Relaxed surfaces of Hf5U3C8 (C2/m)

Miller indices refer to the conventional cell with roughly a = 9.5 Å, b = 9.5 Å, c = 9.6 Å, beta = 90.1°. A slab's termination, or an adsorbate's site, needn't be the most stable one. Unless it was free, the lattice is the bulk crystal's, which may come from another functional.

A (001) slab (32 C, 20 Hf and 12 U atoms), relaxed in r2SCAN:
64
Lattice="6.7525 0 0 -0.0139 6.7525 0 0 0 32.1316" pbc="T T F"
U 4.226 0.85 7.676
U 0.841 4.228 7.681
U 4.218 4.225 7.703
C 2.483 2.483 7.838
C 5.964 2.48 7.835
C 2.472 5.975 7.836
C 5.957 5.973 7.829
Hf 0.849 0.851 8.013
C 4.224 0.853 10.055
C 0.845 4.225 10.05
C 4.216 4.225 10.055
C 0.852 0.854 10.153
Hf 2.537 2.537 10.168
Hf 5.906 2.539 10.157
Hf 2.53 5.915 10.158
Hf 5.9 5.916 10.165
Hf 0.831 0.833 12.399
Hf 4.243 0.834 12.385
C 5.909 2.54 12.437
Hf 0.823 4.244 12.383
Hf 4.234 4.241 12.394
C 2.53 5.915 12.437
C 5.902 5.915 12.415
C 2.535 2.54 12.452
Hf 5.911 5.922 14.728
C 0.818 0.816 14.831
C 4.278 0.808 14.768
U 2.516 2.522 14.816
U 5.921 2.529 14.82
C 0.802 4.285 14.766
C 4.255 4.262 14.779
U 2.516 5.926 14.821
U 4.222 0.826 17.311
U 0.818 4.224 17.311
U 4.221 4.232 17.316
C 5.925 5.933 17.3
Hf 0.828 0.83 17.403
C 2.485 2.489 17.353
C 5.939 2.473 17.363
C 2.455 5.941 17.366
C 0.836 0.839 19.717
C 4.211 0.839 19.694
Hf 2.506 2.51 19.737
Hf 5.914 2.508 19.746
C 0.829 4.21 19.694
C 4.204 4.213 19.68
Hf 2.497 5.921 19.748
Hf 5.907 5.92 19.733
Hf 0.835 0.841 21.966
Hf 4.212 0.841 21.975
Hf 0.829 4.21 21.973
Hf 4.207 4.21 21.963
C 5.886 5.899 21.979
C 2.522 2.528 22.077
C 5.895 2.527 22.076
C 2.515 5.899 22.081
Hf 5.889 5.902 24.119
C 0.779 0.783 24.303
C 4.271 0.784 24.297
C 0.768 4.268 24.296
C 4.26 4.265 24.294
U 2.522 2.526 24.429
U 5.897 2.525 24.455
U 2.512 5.903 24.45
